Relaxed structures from a DFT study of these cases:
- a Si dangling bond (backed by three C) with added F near the interface of SiO2 on the polar faces of 4H-SiC (model 3)
- a Si dangling bond (backed by three C) near the interface of SiO2 on the polar faces of 4H-SiC (model 3)

They can include metastable forms and reference structures, such as a clean host or a free molecule. Learned potentials proposed many of the starting structures, and made any amorphous part.

A periodic cell (C91FH8O62Si119, charge -1), relaxed in r2SCAN:
281
Lattice="11.0972 0 0 -0.4268 11.089 0 -0.2774 0.1456 26.3739" pbc="T T T"
C 8.029 0.791 0.647
C 4.122 4.502 0.586
C 3.271 7.489 0.575
C 0.029 0.052 0.716
C 5.026 1.529 0.677
C 1.954 2.187 0.727
C 10.126 3.014 0.711
C 7.135 3.769 0.656
C 1.153 5.223 0.73
C 6.314 6.719 0.729
C 5.507 9.648 0.653
C 9.298 5.968 0.776
C 0.332 8.173 0.776
C 8.512 8.985 0.792
C 2.41 10.412 0.816
Si 3.711 2.755 1.22
Si 9.767 1.265 1.259
Si 6.734 2.03 1.295
Si 0.723 3.499 1.323
Si 8.848 4.245 1.31
Si 5.852 4.994 1.28
Si 2.864 5.742 1.255
Si 8.03 7.207 1.326
Si 5.013 7.946 1.287
Si 7.177 10.182 1.344
Si 4.184 10.888 1.266
Si -0.105 6.458 1.359
Si 2.026 8.662 1.364
Si 10.227 9.447 1.39
Si 1.614 0.545 1.591
C 3.716 2.765 3.141
C 9.725 1.275 3.181
C 6.726 2.024 3.175
C 0.743 3.499 3.213
C 8.853 4.238 3.2
C 5.861 4.996 3.155
C 2.883 5.734 3.164
C -0.098 6.46 3.24
C 8.018 7.217 3.211
C 5.009 7.945 3.18
C 2.038 8.668 3.246
C 7.174 10.154 3.202
C 4.165 10.889 3.175
C 10.175 9.423 3.265
C 1.593 0.539 3.369
Si 6.313 0.287 3.821
Si 8.436 2.509 3.829
Si 5.439 3.276 3.791
Si 2.455 4.003 3.82
Si 7.575 5.477 3.824
Si 4.585 6.219 3.819
Si 6.725 8.432 3.835
Si 3.321 1.044 3.857
Si 0.305 1.791 3.893
Si 10.563 4.736 3.853
Si 1.61 6.946 3.864
Si 9.725 7.696 3.87
Si 3.742 9.171 3.853
Si 0.764 9.887 3.932
Si 8.878 10.651 3.859
C 6.354 0.244 5.677
C 3.252 1.024 5.706
C 8.448 2.515 5.723
C 5.457 3.325 5.651
C 2.45 4.011 5.721
C 10.57 4.742 5.747
C 7.585 5.481 5.723
C 4.585 6.227 5.719
C 6.728 8.416 5.732
C 3.737 9.165 5.745
C 0.31 1.789 5.775
C 1.609 6.953 5.757
C 9.72 7.694 5.762
C 0.755 9.893 5.807
C 8.881 10.642 5.754
Si 5.868 4.995 6.334
Si 1.596 0.55 6.39
Si 9.711 1.285 6.379
Si 6.729 2.022 6.351
Si 3.736 2.774 6.365
Si 0.755 3.514 6.38
Si 8.863 4.242 6.353
Si 2.887 5.723 6.37
Si -0.095 6.464 6.384
Si 8.011 7.196 6.363
Si 5.014 7.939 6.367
Si 2.042 8.671 6.405
Si 10.146 9.412 6.407
Si 7.168 10.138 6.356
Si 4.169 10.895 6.38
F 5.036 1.543 7.026
C 8.879 4.261 8.24
C 5.865 4.978 8.237
C 1.613 0.554 8.3
C 9.736 1.274 8.261
C 6.821 2.043 8.303
C 3.674 2.828 8.314
C 0.748 3.518 8.275
C 2.879 5.739 8.267
C -0.09 6.477 8.279
C 8.016 7.202 8.253
C 5.017 7.92 8.262
C 2.026 8.67 8.3
C 10.147 9.418 8.303
C 7.159 10.142 8.26
C 4.146 10.814 8.327
Si -0.094 0.057 8.928
Si 8.035 0.784 8.883
Si 5.008 1.538 8.883
Si 2.025 2.294 8.936
Si 10.143 3.006 8.875
Si 7.177 3.76 8.857
Si 4.141 4.504 8.905
Si 1.18 5.24 8.911
Si 9.304 5.982 8.881
Si 6.309 6.701 8.868
Si 3.306 7.445 8.921
Si 0.329 8.193 8.943
Si 8.441 8.918 8.918
Si 5.445 9.639 8.902
Si 2.455 10.387 8.934
C 7.163 3.766 10.726
C -0.113 0.064 10.85
C 8.01 0.762 10.76
C 4.993 1.536 10.785
C 10.145 2.994 10.764
C 4.148 4.501 10.805
C 1.177 5.242 10.82
C 9.319 5.984 10.774
C 6.319 6.716 10.756
C 3.299 7.438 10.842
C 8.457 8.904 10.842
C 5.451 9.646 10.792
C 2.447 10.405 10.835
C 2.035 2.287 10.85
C 0.337 8.209 10.873
Si 6.723 2.022 11.293
Si 8.88 4.249 11.324
Si 5.876 4.99 11.326
Si 9.669 1.291 11.437
Si 0.737 3.516 11.423
Si 8.024 7.16 11.441
Si 5.026 7.92 11.402
Si 7.159 10.135 11.403
Si 4.171 10.892 11.4
Si 1.604 0.559 11.455
Si 3.76 2.781 11.476
Si 2.872 5.707 11.484
Si -0.086 6.479 11.467
Si 2.048 8.698 11.504
Si 10.15 9.438 11.518
C 6.721 2.002 13.112
C 5.858 4.994 13.147
C 8.909 4.261 13.151
C 1.606 0.593 13.343
C 0.709 3.524 13.31
C 5.029 7.885 13.282
C 7.143 10.113 13.282
C 4.19 10.885 13.293
C 9.617 1.304 13.369
C -0.062 6.493 13.393
C 8.029 7.115 13.376
C 2.08 8.724 13.45
C 3.792 2.788 13.47
C 2.863 5.683 13.453
C 10.156 9.465 13.492
Si 6.323 0.337 13.783
Si 3.363 1.03 13.931
Si 0.241 1.8 13.857
Si 8.288 2.659 13.875
Si 5.65 3.305 13.906
Si 10.517 4.766 13.897
Si 7.539 5.272 13.898
Si 4.631 6.146 13.877
Si 6.742 8.356 13.858
Si 1.647 6.998 14.048
Si 9.716 7.688 14.025
Si 3.855 9.165 13.979
Si 8.781 10.666 14.011
Si 2.389 3.921 14.057
Si 0.806 9.997 14.082
C 7.17 3.734 15.129
O 6.437 0.551 15.405
O 0.092 1.867 15.473
O 10.228 4.842 15.535
O 4.841 5.953 15.495
H 9.704 7.654 15.51
O 6.706 8.254 15.488
O 3.421 0.852 15.559
O 4.223 9.142 15.619
O 2.046 3.646 15.7
O 1.755 7.183 15.694
O 1.01 10.245 15.735
O 8.46 10.685 15.652
H 7.176 3.727 16.214
Si 1.012 2.65 16.537
Si 5.551 8.748 16.509
Si 7.106 11.105 16.461
Si 2.396 0.173 16.605
Si 10.517 4.882 17.119
Si 4.71 6.055 17.088
Si 1.86 6.752 17.247
O 6.302 9.953 17.299
O 1.703 1.45 17.359
O 7.898 1.211 17.47
O -0.008 3.423 17.532
O 3.18 5.881 17.524
O 5.217 7.537 17.531
O 0.598 5.857 17.553
O 5.514 4.864 17.805
O 2.727 10.534 17.822
O 9.318 5.498 18.027
O 1.82 7.865 18.423
Si 7.599 1.67 18.965
O 7.042 3.186 19.03
Si 5.724 4.104 19.212
Si 9.628 6.268 19.448
O 10.502 7.654 19.437
Si 2.583 10.531 19.431
O 4.468 3.168 19.627
O 6.524 0.685 19.693
Si 0.906 8.225 19.723
O 8.996 1.606 19.781
O 1.155 9.836 19.845
O 3.834 9.615 19.925
O 8.177 6.665 20.021
O 3.068 0.936 20.073
O 10.432 5.168 20.347
O 5.968 5.221 20.352
O 5.89 7.878 20.514
Si 3.848 2.181 20.764
Si 6.77 6.552 20.796
Si 4.78 8.934 21.045
O 1.356 7.628 21.172
Si 6.279 0.604 21.307
Si 9.055 1.691 21.388
O 5.028 1.55 21.681
O 2.918 3.052 21.748
O 9.415 3.19 21.826
Si 10.36 4.495 21.814
O 5.58 10.162 21.758
O 10.128 0.655 21.991
O 7.605 1.238 21.982
O 3.818 8.119 22.044
O 2.786 5.698 22.084
Si 2.466 7.276 22.3
O 0.693 4.138 22.447
O 7.099 6.384 22.374
Si 2.296 4.254 22.625
O 9.646 5.579 22.752
O 8.738 9.632 23.233
Si 8.259 5.995 23.424
Si 9.499 11.053 23.432
O 2.008 7.602 23.854
O -0.127 11.016 24.093
O 2.715 4.187 24.201
O 8.663 7.277 24.298
O 9.023 0.835 24.439
Si 8.055 8.741 24.404
O 7.795 4.889 24.474
O 6.448 8.621 24.496
O 7.126 2.427 24.642
O 5.291 4.159 24.585
O 5.959 11.102 24.641
O 4.07 6.414 24.736
O 3.958 9.114 24.665
Si 3.164 7.739 25.048
Si 3.923 4.832 25.101
Si 7.588 0.993 25.176
Si 6.763 3.878 25.184
Si 5.383 9.676 25.178
Si 0.819 0.39 25.545
O 1.358 1.965 25.676
O 8.547 9.437 25.765
O 1.742 10.543 25.762
H 4.754 1.657 25.952
H 9.882 3.185 25.987
H 0.821 5.365 26.005
H 6.058 6.875 26.008
H 9.062 6.126 26.062
H 0.054 8.328 26.052

A periodic cell (C91FH8O62Si119, charge +1), relaxed in r2SCAN:
281
Lattice="11.0972 0 0 -0.4268 11.089 0 -0.2774 0.1456 26.3739" pbc="T T T"
C 4.146 4.506 0.593
C 3.298 7.495 0.579
C 0.068 0.06 0.721
C 8.056 0.8 0.652
C 5.054 1.536 0.687
C 1.986 2.193 0.734
C 10.157 3.025 0.696
C 7.157 3.775 0.658
C 1.18 5.234 0.724
C 6.334 6.719 0.748
C 5.531 9.656 0.662
C 9.324 5.989 0.76
C 0.36 8.188 0.771
C 8.533 8.995 0.803
C 2.442 10.42 0.825
Si 9.803 1.27 1.233
Si 3.741 2.763 1.218
Si 2.89 5.75 1.248
Si 6.764 2.039 1.287
Si 0.753 3.51 1.306
Si 8.876 4.263 1.275
Si 5.871 4.99 1.286
Si -0.079 6.472 1.339
Si 8.052 7.217 1.321
Si 5.034 7.952 1.284
Si 7.196 10.197 1.347
Si 4.215 10.894 1.264
Si 2.055 8.669 1.357
Si 10.254 9.458 1.381
Si 1.65 0.552 1.597
C 9.769 1.28 3.159
C 6.761 2.035 3.189
C 3.748 2.768 3.157
C 0.775 3.51 3.206
C 8.888 4.263 3.171
C 5.881 4.988 3.185
C 2.908 5.74 3.166
C -0.071 6.477 3.227
C 8.038 7.228 3.212
C 5.032 7.951 3.188
C 7.188 10.174 3.227
C 4.195 10.899 3.189
C 2.064 8.678 3.25
C 10.2 9.436 3.266
C 1.643 0.549 3.392
Si 6.325 0.306 3.828
Si 8.502 2.532 3.763
Si 5.459 3.265 3.806
Si 2.484 4.011 3.81
Si 10.597 4.755 3.823
Si 7.601 5.486 3.809
Si 4.606 6.225 3.818
Si 6.744 8.441 3.831
Si 3.767 9.179 3.848
Si 8.904 10.664 3.846
Si 3.368 1.055 3.869
Si 0.344 1.803 3.876
Si 1.635 6.955 3.852
Si 9.748 7.707 3.857
Si 0.789 9.894 3.928
C 8.549 2.549 5.642
C 6.328 0.316 5.746
C 5.472 3.248 5.735
C 2.487 4.007 5.724
C 10.613 4.766 5.721
C 7.598 5.482 5.715
C 4.607 6.222 5.723
C 6.737 8.437 5.733
C 8.888 10.66 5.75
C 3.344 1.046 5.767
C 0.362 1.796 5.765
C 1.637 6.96 5.751
C 9.735 7.704 5.756
C 3.762 9.188 5.755
C 0.776 9.905 5.81
Si 6.864 2.057 6.191
Si 9.765 1.293 6.347
Si 8.916 4.281 6.315
Si 5.886 4.988 6.338
Si 1.627 0.552 6.397
Si 3.737 2.764 6.375
Si 0.774 3.529 6.364
Si 2.906 5.726 6.368
Si -0.07 6.484 6.373
Si 8.022 7.209 6.354
Si 5.03 7.943 6.365
Si 2.056 8.674 6.398
Si 10.155 9.42 6.401
Si 7.175 10.155 6.357
Si 4.182 10.91 6.38
C 7.246 2.158 8.031
C 9.775 1.291 8.235
C 8.954 4.332 8.207
C 5.865 4.959 8.229
C 8.008 7.206 8.245
C 1.592 0.54 8.305
C 3.549 2.774 8.273
C 0.714 3.545 8.259
C 2.886 5.718 8.266
C -0.073 6.499 8.27
C 5.006 7.936 8.261
C 2.017 8.647 8.293
C 10.133 9.418 8.299
C 7.144 10.147 8.253
C 4.096 10.844 8.282
F 5.773 2.126 8.399
Si 7.294 3.88 8.812
Si 8.121 0.734 8.863
Si 1.903 2.302 8.934
Si 10.141 3.031 8.871
Si 4.124 4.465 8.907
Si 1.174 5.252 8.916
Si 9.332 6.025 8.878
Si 6.299 6.709 8.868
Si 3.301 7.428 8.929
Si 0.318 8.194 8.949
Si 8.431 8.909 8.922
Si 5.429 9.657 8.909
Si 2.392 10.336 8.932
Si 10.567 11.132 8.933
Si 4.47 1.391 9.066
C 7.97 0.763 10.716
C 7.138 3.743 10.661
C 6.294 6.706 10.747
C 4.886 1.498 10.828
C 1.985 2.283 10.846
C 10.117 2.992 10.75
C 4.116 4.47 10.797
C 1.151 5.237 10.82
C 9.297 5.981 10.765
C 3.274 7.423 10.841
C 8.427 8.899 10.836
C 5.41 9.645 10.789
C 2.41 10.385 10.83
C 10.52 11.147 10.844
C 0.307 8.202 10.872
Si 6.674 2.01 11.253
Si 8.856 4.244 11.315
Si 5.847 4.975 11.305
Si 9.637 1.293 11.432
Si 0.697 3.519 11.435
Si 7.998 7.152 11.446
Si 4.997 7.905 11.408
Si 7.126 10.128 11.398
Si 1.561 0.549 11.465
Si 3.689 2.785 11.53
Si 2.844 5.694 11.494
Si -0.113 6.473 11.48
Si 2.014 8.676 11.517
Si 10.12 9.429 11.528
Si 4.118 10.844 11.458
C 6.669 1.991 13.065
C 8.871 4.251 13.133
C 5.827 4.978 13.119
C 1.569 0.583 13.342
C 0.669 3.518 13.311
C 4.999 7.874 13.279
C 7.11 10.108 13.266
C 4.151 10.865 13.319
C 9.575 1.296 13.35
C -0.094 6.483 13.396
C 7.997 7.105 13.371
C 2.048 8.712 13.448
C 3.746 2.779 13.483
C 2.835 5.67 13.455
C 10.123 9.456 13.487
Si 6.292 0.33 13.781
Si 8.242 2.647 13.849
Si 0.199 1.792 13.859
Si 5.612 3.294 13.892
Si 10.474 4.759 13.906
Si 7.502 5.258 13.889
Si 4.607 6.13 13.879
Si 6.711 8.348 13.859
Si 3.32 1.018 13.953
Si 9.683 7.679 14.032
Si 3.821 9.143 14
Si 8.746 10.657 14.009
Si 2.343 3.913 14.079
Si 1.617 6.988 14.06
Si 0.773 9.985 14.092
C 7.126 3.709 15.103
O 6.432 0.575 15.389
O 0.04 1.855 15.468
O 10.163 4.83 15.53
O 4.852 5.929 15.483
H 9.668 7.651 15.513
O 6.68 8.259 15.482
O 3.381 0.847 15.571
O 4.193 9.123 15.625
O 8.428 10.676 15.639
O 1.994 3.627 15.702
O 1.74 7.191 15.691
O 0.982 10.235 15.733
H 7.135 3.69 16.188
Si 0.955 2.633 16.549
Si 5.526 8.74 16.518
Si 7.084 11.111 16.465
Si 2.36 0.16 16.625
Si 10.474 4.881 17.12
Si 4.701 6.033 17.086
Si 1.846 6.739 17.247
O 6.266 9.961 17.285
O 1.647 1.432 17.361
O 7.895 1.209 17.467
O -0.067 3.414 17.526
O 0.578 5.84 17.509
O 3.163 5.855 17.483
O 5.201 7.52 17.523
O 5.506 4.848 17.803
O 2.704 10.527 17.828
O 9.293 5.513 18.03
O 1.82 7.836 18.431
Si 7.604 1.668 18.97
O 7.042 3.181 19.02
Si 5.725 4.096 19.218
O 10.503 7.648 19.433
Si 2.582 10.526 19.445
Si 9.618 6.272 19.458
O 4.469 3.164 19.634
O 6.537 0.677 19.696
Si 0.906 8.211 19.733
O 9.005 1.607 19.778
O 3.842 9.614 19.919
O 1.161 9.82 19.854
O 8.176 6.677 20.038
O 3.07 0.932 20.079
O 10.426 5.162 20.342
O 5.975 5.217 20.352
O 5.879 7.87 20.514
Si 3.855 2.174 20.775
Si 6.765 6.552 20.803
Si 4.781 8.934 21.048
O 1.352 7.609 21.18
Si 6.291 0.597 21.31
Si 9.066 1.69 21.386
O 5.041 1.545 21.684
O 2.929 3.044 21.767
O 9.419 3.188 21.832
Si 10.364 4.493 21.812
O 5.586 10.157 21.765
O 10.152 0.666 21.992
O 7.623 1.223 21.988
O 2.808 5.696 22.097
O 3.812 8.133 22.052
Si 2.472 7.271 22.301
O 0.7 4.146 22.447
O 7.095 6.389 22.385
Si 2.302 4.253 22.627
O 9.648 5.576 22.754
O 8.763 9.645 23.245
Si 8.266 6.007 23.421
Si 9.529 11.064 23.43
O 2.026 7.595 23.866
O -0.095 11.023 24.096
O 2.716 4.196 24.212
O 8.687 7.286 24.298
Si 8.082 8.749 24.408
O 9.062 0.838 24.458
O 7.795 4.92 24.495
O 6.476 8.626 24.516
O 7.165 2.438 24.647
O 5.297 4.136 24.594
O 3.981 9.119 24.677
O 5.982 11.113 24.653
O 4.103 6.414 24.751
Si 3.189 7.739 25.039
Si 3.936 4.83 25.093
Si 7.618 1 25.168
Si 6.777 3.885 25.176
Si 5.407 9.683 25.175
Si 0.859 0.396 25.54
O 1.4 1.97 25.688
O 8.568 9.447 25.779
O 1.781 10.551 25.773
H 4.783 1.664 25.961
H 9.921 3.194 25.971
H 0.854 5.376 25.998
H 9.083 6.168 26.046
H 6.071 6.862 26.026
H 0.087 8.349 26.047

A periodic cell (C91FH8O62Si119, net moment 1 μB), relaxed in r2SCAN:
281
Lattice="11.0972 0 0 -0.4268 11.089 0 -0.2774 0.1456 26.3739" pbc="T T T"
C 4.122 4.501 0.585
C 3.272 7.491 0.57
C 0.036 0.055 0.725
C 8.03 0.792 0.651
C 5.027 1.529 0.675
C 1.958 2.186 0.726
C 10.127 3.014 0.701
C 7.132 3.767 0.656
C 1.152 5.225 0.719
C 6.311 6.713 0.737
C 5.509 9.649 0.653
C 9.297 5.972 0.768
C 0.332 8.177 0.77
C 8.509 8.988 0.797
C 2.414 10.414 0.817
Si 3.715 2.757 1.214
Si 2.863 5.745 1.243
Si 9.77 1.266 1.253
Si 6.735 2.031 1.289
Si 0.722 3.502 1.311
Si 8.848 4.246 1.295
Si 5.848 4.986 1.285
Si -0.107 6.46 1.346
Si 8.028 7.209 1.32
Si 5.012 7.946 1.279
Si 7.173 10.188 1.349
Si 4.188 10.888 1.258
Si 2.027 8.661 1.355
Si 10.227 9.45 1.387
Si 1.62 0.547 1.598
C 3.72 2.763 3.142
C 9.73 1.277 3.178
C 6.726 2.023 3.178
C 0.744 3.5 3.203
C 8.856 4.239 3.187
C 5.858 4.984 3.173
C 2.881 5.735 3.151
C -0.099 6.462 3.23
C 8.017 7.221 3.206
C 5.009 7.946 3.175
C 2.038 8.669 3.241
C 7.165 10.164 3.22
C 4.167 10.888 3.171
C 10.175 9.428 3.265
C 1.611 0.544 3.387
Si 6.297 0.297 3.826
Si 8.441 2.514 3.814
Si 5.435 3.259 3.804
Si 2.454 4.008 3.803
Si 10.563 4.739 3.841
Si 7.579 5.478 3.813
Si 4.579 6.221 3.808
Si 6.722 8.433 3.831
Si 3.741 9.172 3.843
Si 3.342 1.046 3.861
Si 0.31 1.796 3.889
Si 1.608 6.947 3.854
Si 9.724 7.699 3.862
Si 0.765 9.888 3.929
Si 8.877 10.656 3.857
C 6.299 0.285 5.713
C 3.328 1.035 5.739
C 8.447 2.515 5.706
C 5.441 3.257 5.703
C 2.454 4.009 5.7
C 10.572 4.742 5.735
C 7.588 5.479 5.702
C 4.58 6.225 5.699
C 1.61 6.953 5.747
C 6.722 8.425 5.728
C 3.739 9.174 5.739
C 0.324 1.789 5.771
C 9.722 7.697 5.754
C 0.76 9.9 5.803
C 8.869 10.648 5.752
Si 6.737 2.01 6.324
Si 3.723 2.767 6.338
Si 8.864 4.243 6.348
Si 5.873 5.001 6.321
Si 1.615 0.55 6.395
Si 9.717 1.287 6.374
Si 0.758 3.518 6.375
Si 2.889 5.72 6.367
Si -0.093 6.464 6.38
Si 8.012 7.198 6.358
Si 5.012 7.936 6.362
Si 2.044 8.668 6.402
Si 10.145 9.415 6.404
Si 7.155 10.146 6.361
Si 4.173 10.894 6.375
C 6.777 1.966 8.169
C 3.636 2.753 8.174
C 8.87 4.253 8.229
C 5.88 5.073 8.165
C 8.025 7.21 8.245
C 1.597 0.541 8.292
C 9.73 1.278 8.253
C 0.744 3.521 8.267
C 2.879 5.729 8.256
C -0.09 6.478 8.273
C 5.003 7.949 8.254
C 2.034 8.676 8.293
C 10.146 9.419 8.297
C 7.16 10.127 8.252
C 4.159 10.894 8.256
Si 8.024 0.767 8.848
Si 7.138 3.748 8.842
Si 10.995 0.051 8.93
Si 5.005 1.559 8.877
Si 2.018 2.274 8.901
Si 10.14 3.008 8.877
Si 4.169 4.467 8.888
Si 1.188 5.24 8.914
Si 9.302 5.973 8.882
Si 6.316 6.731 8.853
Si 3.306 7.432 8.923
Si 0.333 8.194 8.944
Si 8.45 8.911 8.919
Si 5.44 9.664 8.886
Si 2.465 10.4 8.919
F 5.415 3.263 9.496
C 8.009 0.764 10.73
C 7.235 3.774 10.743
C 6.319 6.72 10.743
C -0.113 0.064 10.842
C 4.979 1.463 10.805
C 2.041 2.287 10.822
C 10.16 2.994 10.76
C 4.095 4.54 10.832
C 1.167 5.25 10.82
C 9.324 5.992 10.772
C 3.29 7.443 10.841
C 8.456 8.905 10.835
C 5.442 9.641 10.775
C 2.447 10.4 10.819
C 0.334 8.213 10.868
Si 6.726 2.018 11.303
Si 8.91 4.261 11.346
Si 5.874 4.995 11.328
Si 1.605 0.563 11.445
Si 9.665 1.297 11.43
Si 0.746 3.52 11.421
Si 8.019 7.162 11.441
Si 5.019 7.917 11.399
Si 7.15 10.14 11.392
Si 4.159 10.862 11.429
Si 3.753 2.782 11.488
Si 2.847 5.727 11.516
Si -0.091 6.489 11.472
Si 2.042 8.702 11.505
Si 10.146 9.442 11.521
C 6.724 1.997 13.116
C 5.862 4.995 13.146
C 8.925 4.263 13.169
C 1.607 0.593 13.331
C 0.716 3.525 13.305
C 5.027 7.884 13.277
C 7.141 10.114 13.268
C 4.186 10.869 13.31
C 9.616 1.304 13.357
C -0.063 6.498 13.393
C 8.028 7.116 13.371
C 2.077 8.725 13.449
C 3.792 2.785 13.474
C 2.856 5.691 13.477
C 10.154 9.467 13.485
Si 6.32 0.332 13.789
Si 3.36 1.026 13.938
Si 0.241 1.801 13.851
Si 8.29 2.661 13.881
Si 5.652 3.304 13.909
Si 10.528 4.772 13.911
Si 7.543 5.272 13.905
Si 4.632 6.145 13.884
Si 6.74 8.357 13.854
Si 9.713 7.692 14.026
Si 3.852 9.156 13.995
Si 8.777 10.668 14.006
Si 2.389 3.921 14.07
Si 1.64 7.006 14.067
Si 0.804 10 14.081
C 7.169 3.735 15.131
O 6.437 0.544 15.407
O 0.085 1.867 15.464
O 10.249 4.856 15.543
O 4.863 5.954 15.495
H 9.696 7.662 15.509
O 6.709 8.262 15.481
O 3.413 0.85 15.563
O 4.221 9.123 15.629
O 8.458 10.686 15.642
O 2.039 3.639 15.704
O 1.726 7.2 15.708
O 1.004 10.248 15.728
H 7.173 3.727 16.217
Si 0.999 2.644 16.541
Si 5.558 8.743 16.517
Si 7.11 11.103 16.466
Si 2.388 0.169 16.612
Si 10.523 4.884 17.133
Si 4.721 6.053 17.091
Si 1.859 6.757 17.258
O 6.308 9.95 17.301
O 1.688 1.442 17.359
O 7.906 1.209 17.469
O -0.023 3.413 17.533
O 3.187 5.891 17.506
O 5.239 7.53 17.536
O 0.616 5.839 17.575
O 5.514 4.856 17.807
O 2.719 10.53 17.824
O 9.321 5.509 18.027
O 1.824 7.866 18.434
Si 7.604 1.667 18.966
O 7.045 3.181 19.026
Si 5.729 4.1 19.216
O 10.501 7.66 19.435
Si 2.581 10.532 19.437
Si 9.624 6.278 19.451
O 4.472 3.168 19.633
O 6.532 0.68 19.694
Si 0.903 8.229 19.73
O 9.002 1.604 19.782
O 3.835 9.617 19.926
O 1.154 9.839 19.853
O 8.173 6.679 20.018
O 3.069 0.938 20.073
O 5.977 5.218 20.355
O 10.42 5.176 20.355
O 5.879 7.873 20.514
Si 3.853 2.179 20.769
Si 6.769 6.556 20.794
Si 4.777 8.934 21.047
O 1.349 7.626 21.178
Si 6.284 0.598 21.307
Si 9.058 1.691 21.388
O 5.035 1.546 21.683
O 2.926 3.048 21.759
O 9.409 3.191 21.829
Si 10.356 4.495 21.818
O 5.582 10.158 21.762
O 10.138 0.663 21.995
O 7.613 1.228 21.986
O 3.812 8.125 22.049
O 2.789 5.698 22.087
Si 2.464 7.274 22.298
O 0.693 4.134 22.441
O 7.106 6.394 22.374
Si 2.294 4.253 22.622
O 9.649 5.569 22.774
O 8.737 9.64 23.238
Si 8.26 6.003 23.426
Si 9.504 11.057 23.431
O 2.01 7.596 23.858
O -0.123 11.01 24.099
O 2.704 4.193 24.205
O 8.672 7.284 24.303
Si 8.058 8.745 24.405
O 9.037 0.835 24.453
O 7.775 4.913 24.488
O 6.451 8.619 24.503
O 7.144 2.433 24.644
O 5.281 4.137 24.588
O 5.964 11.106 24.645
O 4.081 6.412 24.741
O 3.96 9.117 24.669
Si 3.17 7.737 25.038
Si 3.92 4.829 25.093
Si 7.596 0.995 25.172
Si 6.759 3.88 25.179
Si 5.387 9.678 25.172
Si 0.822 0.389 25.545
O 1.367 1.964 25.682
O 8.54 9.447 25.772
O 1.748 10.547 25.768
H 4.758 1.659 25.95
H 9.884 3.18 25.976
H 0.82 5.365 25.994
H 6.053 6.857 26.016
H 0.053 8.335 26.046
H 9.057 6.136 26.054
